Relaxed structures: Si0.1875Ge0.8125/Ge0.90625Sn0.09375 on Ge(001)

Each layer is strained to the substrate's lattice, and an alloy is one quasirandom cell.

A superlattice of the two layers (Ge84Si9Sn3), relaxed in r2SCAN:
96
Lattice="7.9903 0 0 0 7.9903 0 0 0 34.1315" pbc="T T T"
Ge 4.026 0.002 0.698
Ge 4.004 3.992 0.672
Ge 7.98 4.001 0.675
Ge 7.957 7.983 0.701
Ge 1.993 0.025 2.098
Ge 1.993 3.969 2.085
Ge 5.995 4.024 2.098
Si 5.995 7.964 2.097
Si 1.988 2.004 3.48
Ge 6.002 1.971 3.455
Ge 1.991 5.986 3.484
Si 5.999 6.02 3.459
Ge 3.975 2 4.838
Ge 4.029 5.993 4.843
Ge 0.02 1.999 4.885
Ge 7.955 5.994 4.885
Si 0.001 0.001 6.247
Ge 3.995 0.002 6.249
Ge 4.026 3.995 6.268
Si 7.962 3.996 6.264
Ge 6.024 0.006 7.63
Ge 1.968 4 7.635
Si 6.023 3.991 7.63
Ge 1.967 7.986 7.633
Ge 6.006 2.027 9.024
Ge 6.006 5.965 9.023
Ge 1.988 1.993 9.056
Ge 1.988 5.997 9.056
Ge 4.01 1.997 10.448
Ge 4.002 5.992 10.447
Ge 7.978 1.997 10.472
Ge 7.987 5.992 10.471
Ge 0.002 3.995 11.881
Ge 3.996 3.995 11.865
Ge 4.03 7.989 11.879
Ge 7.958 7.989 11.896
Ge 2.002 0.026 13.284
Ge 2.002 3.968 13.295
Ge 5.991 4.023 13.285
Si 5.99 7.964 13.288
Ge 5.992 1.972 14.646
Si 5.992 6.017 14.65
Si 2.001 1.994 14.679
Ge 2.003 5.995 14.682
Ge 0.017 1.995 16.054
Ge 3.98 1.995 16.055
Ge 4.036 5.996 16.059
Ge 7.954 5.996 16.056
Ge 7.976 0.002 17.478
Ge 4.008 3.995 17.477
Ge 7.98 3.993 17.482
Ge 4.011 7.989 17.473
Ge 5.99 0.003 18.923
Ge 2.002 3.996 18.889
Ge 5.99 3.989 18.923
Ge 2.002 7.987 18.855
Ge 2.008 1.972 20.289
Ge 1.999 6.015 20.277
Ge 5.985 1.995 20.353
Ge 5.99 5.991 20.352
Ge 0.027 1.975 21.721
Ge 0.042 6.008 21.732
Ge 3.951 6.009 21.739
Ge 3.97 1.976 21.765
Ge 0.104 3.981 23.098
Ge 3.882 4.006 23.135
Ge 0.023 0.007 23.183
Ge 3.974 7.971 23.221
Sn 6.005 4.055 24.585
Ge 6.014 7.942 24.593
Ge 1.978 0.016 24.672
Ge 1.973 3.972 24.659
Ge 1.915 5.988 26.055
Ge 6.091 6.086 26.135
Sn 5.981 1.92 26.249
Ge 1.989 1.995 26.159
Ge 0.031 6.014 27.611
Sn 3.979 6.009 27.613
Ge 0.104 1.986 27.712
Ge 3.875 1.981 27.726
Ge 0.024 4.018 29.08
Ge 0.047 7.974 29.108
Ge 3.948 0.06 29.195
Ge 3.969 3.934 29.163
Ge 6.01 0.015 30.519
Ge 6.01 3.98 30.519
Ge 1.978 4.003 30.577
Ge 1.977 7.984 30.607
Ge 5.991 5.993 31.939
Ge 1.973 2 32.005
Ge 6.017 1.997 31.96
Ge 1.996 5.991 32.005
Ge 4.012 1.994 33.382
Ge 7.973 1.994 33.421
Ge 4.006 5.996 33.396
Ge 7.976 5.996 33.392
